Relaxed structures from a DFT study of Al substituting for Ni at the Σ5 (210)[001] symmetric tilt grain boundary in fluorite NiSi2

They can include metastable forms and reference structures, such as a clean host or a free molecule. Learned potentials proposed many of the starting structures, and made any amorphous part.

A slab (1 Al, 83 Ni and 168 Si atoms), relaxed in r2SCAN with the first 42 atoms held:
252
Lattice="10.7722 0 0 5.3861 12.0437 0 0 0 38.74" pbc="T T F"
Si 4.012 5.509 17.195
Si 6.872 5.541 17.186
Si 9.374 5.605 17.165
Si 12.158 5.59 17.237
Si 12.091 11.531 17.195
Si 6.681 11.626 17.165
Si 9.465 11.612 17.237
Si 14.951 11.562 17.186
Ni 5.518 3.776 17.561
Ni 10.69 3.77 17.592
Ni 7.997 9.792 17.592
Ni 13.597 9.798 17.561
Si 9.658 1.778 18.172
Si 6.965 7.8 18.172
Si 6.601 1.78 18.279
Si 3.908 7.803 18.279
Si 2.777 2.06 18.673
Si 10.856 8.082 18.673
Si 12.164 4.05 19.293
Si 4.039 4.059 19.288
Ni 2.717 5.968 19.281
Si 9.471 10.072 19.293
Si 12.118 10.081 19.288
Ni 10.796 11.989 19.281
Si 9.286 4.133 19.361
Si 6.593 10.155 19.361
Si 6.804 3.947 19.474
Si 14.883 9.969 19.474
Ni 10.624 0.05 19.753
Ni 7.931 6.073 19.753
Si 1.223 1.742 20.458
Si 4.324 1.721 20.476
Ni 6.716 1.801 20.549
Si 9.167 1.834 20.487
Si 12.403 7.743 20.476
Ni 4.023 7.823 20.549
Si 9.302 7.764 20.458
Si 6.474 7.856 20.487
Ni 10.736 3.636 21.116
Ni 8.043 9.658 21.116
Ni 5.267 3.76 21.173
Ni 13.346 9.782 21.173
Si 1.377 1.606 6.489
Si 6.701 7.762 6.457
Si 9.751 1.866 6.603
Si 9.047 8.204 6.793
Ni 8.09 6.066 7.119
Ni 5.478 11.857 7.13
Si 7.071 10.074 7.447
Al 12.008 4.022 7.476
Si 9.405 4.224 7.489
Si 14.639 10.196 7.547
Si 4.226 4.189 7.57
Si 6.693 4.213 7.552
Si 12.133 10.246 7.637
Ni 9.547 10.237 7.708
Ni 2.826 2.361 8.166
Ni 8.081 2.366 8.15
Ni 10.904 8.314 8.198
Ni 5.287 8.386 8.153
Si 3.995 6.488 8.539
Si 4.118 0.432 8.579
Si 6.692 0.541 8.604
Si 12.199 6.503 8.571
Si 9.422 0.521 8.745
Si 1.419 0.59 8.791
Si 6.683 6.609 8.771
Si 9.515 6.587 8.783
Ni 10.786 4.748 9.433
Ni 5.436 4.817 9.513
Ni 8.043 10.83 9.488
Ni 13.446 10.869 9.517
Si 1.4 2.968 9.932
Si 4.086 3.008 9.931
Si 6.757 2.985 9.913
Si 9.426 2.983 9.916
Si 6.702 9.009 9.885
Si 12.159 9.011 9.94
Si 14.793 9.042 9.904
Si 9.473 9.066 9.86
Ni 5.393 1.182 10.504
Ni 8.107 7.24 10.547
Ni 13.501 7.183 10.49
Ni 10.78 1.199 10.563
Si 9.439 5.423 11.146
Si 12.149 5.424 11.12
Si 9.451 11.451 11.148
Si 4.053 5.427 11.168
Si 6.771 5.446 11.192
Si 6.728 11.442 11.175
Si 12.108 11.472 11.188
Si 14.825 11.459 11.184
Ni 5.386 9.631 11.744
Ni 2.714 3.625 11.783
Ni 8.095 3.615 11.752
Ni 10.801 9.643 11.779
Si 1.359 1.832 12.336
Si 4.065 1.808 12.297
Si 6.739 1.809 12.292
Si 9.443 1.824 12.333
Si 4.048 7.819 12.288
Si 6.748 7.849 12.317
Si 12.154 7.828 12.287
Si 9.438 7.864 12.32
Ni 10.801 6.061 12.931
Ni 2.717 0.04 12.955
Ni 8.086 0.044 12.975
Ni 5.394 6.06 12.97
Si 6.737 4.253 13.523
Si 9.457 4.264 13.515
Si 6.755 10.281 13.515
Si 14.811 10.274 13.523
Si 4.055 4.252 13.578
Si 12.134 4.259 13.571
Si 9.444 10.276 13.566
Si 12.133 10.271 13.578
Ni 5.407 2.424 14.075
Ni 10.781 2.451 14.106
Ni 13.487 8.443 14.073
Ni 8.081 8.473 14.098
Si 9.425 0.667 14.746
Si 6.733 6.687 14.742
Si 9.459 6.713 14.738
Si 1.38 0.687 14.755
Si 4.039 0.674 14.777
Si 6.755 0.651 14.758
Si 4.063 6.672 14.753
Si 12.117 6.693 14.766
Ni 8.1 4.907 15.269
Ni 5.4 10.925 15.271
Ni 2.703 4.901 15.368
Ni 10.781 10.921 15.369
Si 4.078 3.056 15.941
Si 6.773 3.058 15.856
Si 9.422 3.099 15.86
Si 4.077 9.076 15.855
Si 6.728 9.12 15.859
Si 12.158 9.077 15.938
Si 12.109 3.089 15.958
Si 9.412 9.109 15.954
Ni 10.768 7.326 16.549
Ni 2.689 1.305 16.557
Ni 8.095 1.274 16.568
Ni 5.403 7.294 16.564
Si 12.157 5.448 21.507
Si 4.002 5.647 21.487
Si 9.464 11.47 21.507
Si 12.081 11.669 21.488
Si 9.384 5.471 21.585
Si 6.69 11.494 21.585
Si 6.712 5.463 21.666
Si 14.791 11.486 21.666
Ni 2.716 1.215 22.197
Ni 10.795 7.237 22.196
Ni 8.157 1.229 22.425
Ni 5.464 7.25 22.425
Si 1.356 3.011 22.842
Si 6.722 3.005 22.783
Si 9.435 9.033 22.843
Si 14.801 9.027 22.783
Si 4.016 3.032 22.877
Si 9.463 3.026 22.934
Si 6.77 9.048 22.934
Si 12.095 9.054 22.877
Ni 8.105 4.832 23.442
Ni 2.673 4.867 23.364
Ni 5.411 10.853 23.442
Ni 10.752 10.889 23.364
Si 1.389 0.596 24.017
Si 4.038 0.619 24.007
Si 9.468 6.618 24.016
Si 12.117 6.641 24.007
Si 6.737 0.591 24.079
Si 9.473 0.591 24.11
Si 4.044 6.612 24.079
Si 6.78 6.613 24.11
Ni 5.387 2.394 24.644
Ni 13.466 8.416 24.643
Ni 10.851 2.388 24.691
Ni 8.158 8.41 24.691
Si 4.049 4.213 25.195
Si 6.74 4.181 25.232
Si 9.461 4.191 25.241
Si 12.161 4.218 25.221
Si 6.768 10.213 25.241
Si 9.468 10.241 25.221
Si 12.128 10.235 25.195
Si 14.819 10.202 25.233
Ni 10.803 6.004 25.79
Ni 8.11 12.026 25.79
Ni 5.393 5.978 25.869
Ni 13.472 12 25.87
Si 4.073 1.768 26.446
Si 12.152 7.79 26.446
Si 1.395 1.757 26.468
Si 6.737 1.776 26.459
Si 9.444 1.755 26.452
Si 4.044 7.798 26.458
Si 6.751 7.777 26.452
Si 9.474 7.778 26.468
Ni 2.747 3.576 27.004
Ni 8.096 3.55 27.01
Ni 5.403 9.572 27.01
Ni 10.826 9.598 27.004
Si 9.424 5.38 27.587
Si 12.163 5.385 27.581
Si 6.731 11.402 27.587
Si 9.47 11.407 27.581
Si 6.749 5.339 27.678
Si 4.069 5.362 27.679
Si 12.148 11.384 27.679
Si 14.828 11.36 27.678
Ni 10.785 1.119 28.191
Ni 5.409 1.158 28.221
Ni 8.092 7.141 28.191
Ni 13.488 7.18 28.22
Si 1.337 2.935 28.803
Si 9.416 8.957 28.802
Si 4.051 2.943 28.89
Si 9.451 2.912 28.853
Si 6.758 8.934 28.853
Si 12.13 8.964 28.889
Si 6.771 2.966 28.961
Si 4.078 8.988 28.961
Ni 10.788 4.75 29.221
Ni 8.095 10.772 29.221
Ni 5.402 4.741 29.412
Ni 13.482 10.763 29.412
Si 3.986 0.489 29.996
Si 6.826 0.528 30.022
Si 12.065 6.511 29.996
Si 4.132 6.55 30.022
Si 9.499 0.489 30.105
Si 6.806 6.512 30.105
Si 1.239 0.381 30.212
Si 9.318 6.403 30.212
Ni 2.582 2.252 30.55
Ni 10.661 8.274 30.55
Ni 8.193 2.322 30.627
Ni 5.5 8.344 30.627
Si 9.597 4.098 31.18
Si 12.043 4.113 31.161
Si 6.904 10.12 31.18
Si 9.35 10.135 31.161
Si 4.048 4.039 31.255
Si 12.128 10.06 31.255
Ni 2.701 5.902 31.627
Ni 10.78 11.923 31.627
Si 6.53 1.868 32.077
Si 3.835 7.893 32.075
Si 4.157 1.774 32.237
Si 12.235 7.795 32.237

A slab (84 Ni and 168 Si atoms), relaxed in r2SCAN with the first 42 atoms held:
252
Lattice="10.7722 0 0 5.3861 12.0437 0 0 0 38.74" pbc="T T F"
Si 4.012 5.509 17.195
Si 6.872 5.541 17.186
Si 9.374 5.605 17.165
Si 12.158 5.59 17.237
Si 12.091 11.531 17.195
Si 6.681 11.626 17.165
Si 9.465 11.612 17.237
Si 14.951 11.562 17.186
Ni 5.518 3.776 17.561
Ni 10.69 3.77 17.592
Ni 7.997 9.792 17.592
Ni 13.597 9.798 17.561
Si 9.658 1.778 18.172
Si 6.965 7.8 18.172
Si 6.601 1.78 18.279
Si 3.908 7.803 18.279
Si 2.777 2.06 18.673
Si 10.856 8.082 18.673
Si 12.164 4.05 19.293
Si 4.039 4.059 19.288
Ni 2.717 5.968 19.281
Si 9.471 10.072 19.293
Si 12.118 10.081 19.288
Ni 10.796 11.989 19.281
Si 9.286 4.133 19.361
Si 6.593 10.155 19.361
Si 6.804 3.947 19.474
Si 14.883 9.969 19.474
Ni 10.624 0.05 19.753
Ni 7.931 6.073 19.753
Si 1.223 1.742 20.458
Si 4.324 1.721 20.476
Ni 6.716 1.801 20.549
Si 9.167 1.834 20.487
Si 12.403 7.743 20.476
Ni 4.023 7.823 20.549
Si 9.302 7.764 20.458
Si 6.474 7.856 20.487
Ni 10.736 3.636 21.116
Ni 8.043 9.658 21.116
Ni 5.267 3.76 21.173
Ni 13.346 9.782 21.173
Si 1.459 1.576 6.483
Si 6.717 7.774 6.486
Si 9.904 1.968 6.732
Si 9.087 8.156 6.79
Ni 8.073 6.061 7.131
Ni 5.49 11.87 7.136
Ni 11.569 3.524 7.487
Si 9.436 4.256 7.524
Si 7.044 10.088 7.473
Si 4.229 4.127 7.566
Si 6.701 4.213 7.567
Si 14.655 10.205 7.563
Ni 9.537 10.213 7.711
Si 12.141 10.24 7.655
Ni 2.891 2.291 8.137
Ni 8.096 2.378 8.17
Ni 10.924 8.325 8.207
Ni 5.268 8.365 8.165
Si 3.946 6.461 8.511
Si 4.138 0.405 8.568
Si 6.713 0.544 8.624
Si 12.205 6.505 8.633
Si 9.434 0.513 8.757
Si 1.429 0.57 8.804
Si 6.67 6.605 8.783
Si 9.509 6.61 8.777
Ni 10.791 4.821 9.434
Ni 5.417 4.816 9.513
Ni 8.056 10.81 9.507
Ni 13.448 10.868 9.531
Si 1.381 2.998 9.75
Si 4.075 2.995 9.92
Si 6.753 2.986 9.916
Si 9.45 3.012 9.926
Si 6.696 9.004 9.887
Si 14.794 9.045 9.917
Si 9.483 9.052 9.865
Si 12.169 8.995 9.956
Ni 5.398 1.176 10.512
Ni 13.519 7.198 10.538
Ni 10.789 1.212 10.571
Ni 8.099 7.24 10.554
Si 9.441 5.425 11.141
Si 12.158 5.433 11.127
Si 4.048 5.424 11.172
Si 6.765 5.444 11.184
Si 9.457 11.449 11.157
Si 6.737 11.454 11.177
Si 12.11 11.47 11.197
Si 14.833 11.469 11.189
Ni 2.699 3.619 11.752
Ni 8.093 3.617 11.756
Ni 5.396 9.645 11.752
Ni 10.807 9.642 11.79
Si 1.362 1.84 12.326
Si 4.056 1.812 12.286
Si 6.742 1.808 12.295
Si 9.446 1.828 12.332
Si 4.064 7.827 12.308
Si 12.155 7.826 12.309
Si 6.746 7.851 12.319
Si 9.437 7.862 12.321
Ni 10.795 6.061 12.938
Ni 2.723 0.041 12.963
Ni 8.09 0.044 12.982
Ni 5.398 6.054 12.976
Si 6.741 4.252 13.525
Si 9.456 4.263 13.517
Si 6.762 10.286 13.521
Si 14.815 10.276 13.525
Si 4.048 4.247 13.561
Si 12.132 4.253 13.554
Si 9.444 10.276 13.569
Si 12.137 10.271 13.585
Ni 5.402 2.426 14.071
Ni 10.779 2.452 14.11
Ni 13.493 8.446 14.087
Ni 8.08 8.471 14.102
Si 1.38 0.692 14.748
Si 9.429 0.669 14.748
Si 6.735 6.683 14.743
Si 9.458 6.71 14.74
Si 4.041 0.675 14.779
Si 6.751 0.652 14.756
Si 4.064 6.669 14.756
Si 12.118 6.694 14.767
Ni 8.1 4.905 15.276
Ni 5.404 10.928 15.274
Ni 2.702 4.897 15.36
Ni 10.781 10.92 15.372
Si 4.078 3.057 15.938
Si 6.77 3.058 15.853
Si 9.422 3.098 15.861
Si 4.082 9.078 15.86
Si 6.728 9.12 15.859
Si 12.159 9.077 15.943
Si 12.108 3.09 15.956
Si 9.411 9.109 15.955
Ni 10.768 7.327 16.549
Ni 2.689 1.306 16.556
Ni 8.093 1.274 16.566
Ni 5.405 7.294 16.565
Si 12.157 5.449 21.507
Si 4.002 5.647 21.487
Si 9.464 11.471 21.507
Si 12.081 11.669 21.487
Si 9.384 5.471 21.585
Si 6.691 11.493 21.585
Si 6.712 5.464 21.666
Si 14.791 11.485 21.666
Ni 2.716 1.215 22.196
Ni 10.795 7.237 22.196
Ni 8.157 1.229 22.425
Ni 5.464 7.251 22.425
Si 1.356 3.011 22.842
Si 6.722 3.005 22.782
Si 9.435 9.033 22.842
Si 14.801 9.027 22.782
Si 4.016 3.033 22.877
Si 9.463 3.027 22.934
Si 6.77 9.049 22.934
Si 12.095 9.055 22.876
Ni 8.104 4.832 23.442
Ni 2.672 4.867 23.364
Ni 5.411 10.854 23.442
Ni 10.751 10.889 23.364
Si 1.389 0.596 24.016
Si 4.038 0.62 24.006
Si 9.468 6.618 24.016
Si 12.117 6.642 24.006
Si 6.736 0.591 24.079
Si 9.473 0.592 24.109
Si 4.043 6.613 24.078
Si 6.78 6.613 24.109
Ni 5.387 2.394 24.643
Ni 13.466 8.416 24.643
Ni 10.85 2.389 24.691
Ni 8.157 8.411 24.691
Si 4.048 4.213 25.195
Si 6.739 4.181 25.232
Si 9.46 4.191 25.241
Si 12.16 4.219 25.221
Si 6.767 10.213 25.241
Si 9.467 10.241 25.221
Si 12.127 10.235 25.195
Si 14.818 10.203 25.232
Ni 10.803 6.004 25.789
Ni 8.11 12.026 25.79
Ni 5.393 5.979 25.869
Ni 13.472 12 25.869
Si 4.072 1.769 26.445
Si 12.151 7.791 26.445
Si 1.395 1.757 26.468
Si 6.737 1.776 26.458
Si 9.444 1.756 26.452
Si 4.044 7.798 26.458
Si 6.75 7.778 26.452
Si 9.474 7.779 26.468
Ni 2.746 3.577 27.003
Ni 8.096 3.551 27.009
Ni 5.403 9.572 27.009
Ni 10.825 9.599 27.003
Si 9.424 5.381 27.587
Si 12.162 5.386 27.581
Si 6.731 11.403 27.587
Si 9.469 11.408 27.581
Si 6.748 5.339 27.677
Si 4.069 5.363 27.678
Si 12.148 11.384 27.678
Si 14.827 11.361 27.677
Ni 10.784 1.12 28.191
Ni 5.409 1.159 28.22
Ni 8.091 7.142 28.191
Ni 13.488 7.181 28.22
Si 1.337 2.936 28.802
Si 9.416 8.958 28.802
Si 4.051 2.943 28.889
Si 9.451 2.913 28.852
Si 6.758 8.934 28.853
Si 12.13 8.965 28.889
Si 6.77 2.967 28.96
Si 4.077 8.989 28.96
Ni 10.787 4.751 29.221
Ni 8.094 10.773 29.221
Ni 5.402 4.742 29.411
Ni 13.481 10.764 29.411
Si 3.985 0.49 29.995
Si 6.825 0.529 30.021
Si 12.064 6.512 29.995
Si 4.132 6.551 30.021
Si 9.498 0.49 30.105
Si 6.805 6.512 30.105
Si 1.238 0.382 30.211
Si 9.317 6.404 30.211
Ni 2.581 2.253 30.549
Ni 10.661 8.275 30.549
Ni 8.193 2.323 30.626
Ni 5.5 8.345 30.627
Si 9.596 4.1 31.179
Si 12.042 4.114 31.16
Si 6.903 10.121 31.179
Si 9.35 10.136 31.161
Si 4.048 4.039 31.253
Si 12.126 10.061 31.253
Ni 2.7 5.902 31.626
Ni 10.779 11.925 31.626
Si 6.528 1.871 32.074
Si 3.836 7.892 32.075
Si 4.156 1.774 32.237
Si 12.235 7.796 32.237

A slab (1 Al, 83 Ni and 168 Si atoms), relaxed in r2SCAN with the first 42 atoms held:
252
Lattice="10.7722 0 0 5.3861 12.0437 0 0 0 38.74" pbc="T T F"
Si 4.012 5.509 17.195
Si 6.872 5.541 17.186
Si 9.374 5.605 17.165
Si 12.158 5.59 17.237
Si 12.091 11.531 17.195
Si 6.681 11.626 17.165
Si 9.465 11.612 17.237
Si 14.951 11.562 17.186
Ni 5.518 3.776 17.561
Ni 10.69 3.77 17.592
Ni 7.997 9.792 17.592
Ni 13.597 9.798 17.561
Si 9.658 1.778 18.172
Si 6.965 7.8 18.172
Si 6.601 1.78 18.279
Si 3.908 7.803 18.279
Si 2.777 2.06 18.673
Si 10.856 8.082 18.673
Si 12.164 4.05 19.293
Si 4.039 4.059 19.288
Ni 2.717 5.968 19.281
Si 9.471 10.072 19.293
Si 12.118 10.081 19.288
Ni 10.796 11.989 19.281
Si 9.286 4.133 19.361
Si 6.593 10.155 19.361
Si 6.804 3.947 19.474
Si 14.883 9.969 19.474
Ni 10.624 0.05 19.753
Ni 7.931 6.073 19.753
Si 1.223 1.742 20.458
Si 4.324 1.721 20.476
Ni 6.716 1.801 20.549
Si 9.167 1.834 20.487
Si 12.403 7.743 20.476
Ni 4.023 7.823 20.549
Si 9.302 7.764 20.458
Si 6.474 7.856 20.487
Ni 10.736 3.636 21.116
Ni 8.043 9.658 21.116
Ni 5.267 3.76 21.173
Ni 13.346 9.782 21.173
Si 9.516 1.737 6.507
Si 6.82 7.758 6.505
Si 1.12 2.017 6.763
Si 9.194 8.044 6.766
Ni 8.137 5.954 7.136
Ni 5.445 11.974 7.136
Si 9.698 4.136 7.478
Si 6.622 4.196 7.548
Si 7.007 10.156 7.476
Si 14.7 10.217 7.547
Si 4.099 4.178 7.63
Si 12.176 10.2 7.631
Ni 12.173 4.11 7.698
Ni 9.486 10.136 7.699
Ni 8.036 2.371 8.142
Ni 5.342 8.393 8.142
Ni 2.886 2.253 8.202
Ni 10.964 8.274 8.202
Si 12.219 6.391 8.549
Si 4.14 0.371 8.55
Si 6.696 0.512 8.59
Si 4.003 6.533 8.589
Si 1.441 0.54 8.797
Si 9.408 0.557 8.764
Si 6.714 6.58 8.764
Si 9.52 6.562 8.797
Ni 5.393 4.84 9.512
Ni 10.762 4.782 9.515
Ni 8.069 10.803 9.515
Ni 13.471 10.862 9.512
Si 1.409 3.006 9.841
Si 9.488 9.028 9.842
Si 6.737 3.007 9.899
Si 9.411 2.984 9.893
Si 4.043 9.029 9.898
Si 6.718 9.006 9.893
Si 4.093 2.992 9.951
Si 12.172 9.013 9.951
Ni 5.422 1.169 10.507
Ni 13.502 7.191 10.506
Ni 10.792 1.21 10.558
Ni 8.099 7.232 10.557
Si 4.044 5.434 11.184
Si 6.76 5.442 11.184
Si 9.428 5.427 11.174
Si 12.16 5.429 11.154
Si 6.735 11.448 11.174
Si 9.467 11.451 11.154
Si 12.123 11.456 11.184
Si 14.839 11.464 11.184
Ni 8.085 3.612 11.747
Ni 5.391 9.634 11.746
Ni 2.722 3.621 11.784
Ni 10.802 9.643 11.785
Si 1.362 1.839 12.321
Si 4.071 1.803 12.291
Si 6.748 1.801 12.296
Si 9.443 1.827 12.322
Si 4.054 7.823 12.295
Si 6.749 7.849 12.322
Si 12.151 7.824 12.291
Si 9.441 7.862 12.321
Ni 2.719 0.042 12.957
Ni 8.092 0.036 12.977
Ni 5.399 6.058 12.977
Ni 10.798 6.064 12.957
Si 6.737 4.249 13.523
Si 9.454 4.261 13.516
Si 6.761 10.283 13.516
Si 14.816 10.271 13.522
Si 4.057 4.247 13.581
Si 12.136 4.256 13.565
Si 9.443 10.277 13.565
Si 12.137 10.269 13.581
Ni 5.41 2.419 14.076
Ni 10.777 2.452 14.102
Ni 13.489 8.44 14.076
Ni 8.084 8.474 14.102
Si 1.378 0.691 14.746
Si 9.43 0.666 14.745
Si 6.736 6.688 14.744
Si 9.457 6.713 14.747
Si 6.756 0.647 14.755
Si 4.039 0.672 14.777
Si 4.064 6.668 14.756
Si 12.118 6.694 14.777
Ni 8.097 4.904 15.27
Ni 5.404 10.926 15.271
Ni 2.702 4.898 15.369
Ni 10.781 10.919 15.369
Si 4.079 3.054 15.941
Si 6.773 3.056 15.856
Si 9.421 3.099 15.859
Si 4.08 9.078 15.856
Si 6.729 9.12 15.858
Si 12.159 9.075 15.94
Si 12.106 3.087 15.955
Si 9.412 9.11 15.955
Ni 2.688 1.305 16.554
Ni 8.096 1.273 16.565
Ni 5.403 7.295 16.566
Ni 10.767 7.327 16.555
Si 12.158 5.449 21.515
Si 3.997 5.644 21.486
Si 9.46 11.473 21.502
Si 12.082 11.672 21.483
Si 9.382 5.472 21.583
Si 6.693 11.495 21.582
Si 6.716 5.461 21.666
Si 14.79 11.487 21.664
Ni 2.715 1.219 22.195
Ni 10.795 7.236 22.197
Ni 8.162 1.235 22.419
Ni 5.461 7.242 22.425
Si 6.723 3.006 22.784
Si 9.434 9.031 22.837
Si 14.803 9.024 22.777
Si 1.353 3.008 22.856
Si 4.016 3.036 22.88
Si 9.47 3.024 22.948
Si 6.764 9.045 22.925
Si 12.094 9.052 22.873
Ni 8.109 4.831 23.441
Ni 2.672 4.864 23.379
Ni 5.413 10.856 23.433
Ni 10.75 10.895 23.353
Si 1.386 0.6 24.016
Si 4.036 0.626 24.006
Si 9.471 6.613 24.021
Si 12.114 6.639 24.01
Si 6.736 0.599 24.064
Si 9.479 0.598 24.101
Si 4.049 6.604 24.084
Si 6.772 6.601 24.112
Ni 5.388 2.397 24.649
Ni 13.471 8.414 24.638
Ni 10.852 2.383 24.727
Ni 8.148 8.404 24.674
Si 4.044 4.207 25.218
Si 6.748 4.179 25.237
Si 9.461 4.195 25.248
Si 12.164 4.216 25.238
Si 6.769 10.213 25.227
Si 9.452 10.243 25.193
Si 12.132 10.24 25.174
Si 14.819 10.206 25.216
Ni 10.807 6.001 25.806
Ni 8.101 12.032 25.789
Ni 13.478 12.013 25.843
Ni 5.396 5.964 25.894
Si 4.069 1.772 26.448
Si 4.043 7.783 26.439
Si 6.763 7.771 26.443
Si 12.15 7.79 26.438
Si 1.381 1.743 26.516
Si 9.458 1.741 26.498
Si 6.746 1.782 26.453
Si 9.46 7.771 26.452
Ni 10.806 9.599 26.948
Ni 2.742 3.566 27.034
Ni 8.108 3.552 27.013
Ni 5.409 9.569 26.992
Si 9.482 11.411 27.549
Si 9.438 5.373 27.608
Si 12.159 5.377 27.597
Si 6.743 11.39 27.589
Si 12.126 11.386 27.617
Si 14.821 11.364 27.639
Si 6.749 5.335 27.708
Si 4.079 5.356 27.725
Ni 5.417 1.162 28.217
Ni 8.099 7.14 28.194
Ni 13.485 7.175 28.222
Ni 10.782 1.079 28.293
Si 9.456 8.936 28.785
Si 12.076 8.94 28.827
Si 6.785 8.951 28.819
Si 1.361 2.919 28.853
Si 9.453 2.93 28.872
Si 4.061 2.951 28.916
Si 6.777 2.968 28.938
Si 4.068 8.965 28.852
Ni 8.146 10.754 29.198
Ni 10.804 4.753 29.264
Ni 13.442 10.706 29.306
Ni 5.419 4.748 29.46
Si 4.012 0.472 29.97
Si 6.834 0.505 30.006
Si 12.143 6.475 30.03
Si 6.787 6.585 30.109
Si 4.13 6.652 30.07
Si 1.33 0.375 30.217
Si 9.469 0.393 30.235
Si 9.292 6.412 30.233
Ni 2.638 2.259 30.61
Ni 8.174 2.285 30.614
Ni 10.693 8.236 30.555
Ni 5.473 8.498 30.569
Si 11.935 4.017 31.215
Si 9.514 4.112 31.187
Si 9.376 10.101 31.156
Si 6.956 10.176 31.171
Si 14.722 10.156 31.234
Si 12.221 10.054 31.302
Si 4.494 3.726 31.413
Ni 10.803 11.862 31.614
Si 6.397 1.983 32.024
Al 2.888 5.709 32.025
Si 12.154 7.737 32.214
Si 4.044 1.492 32.295
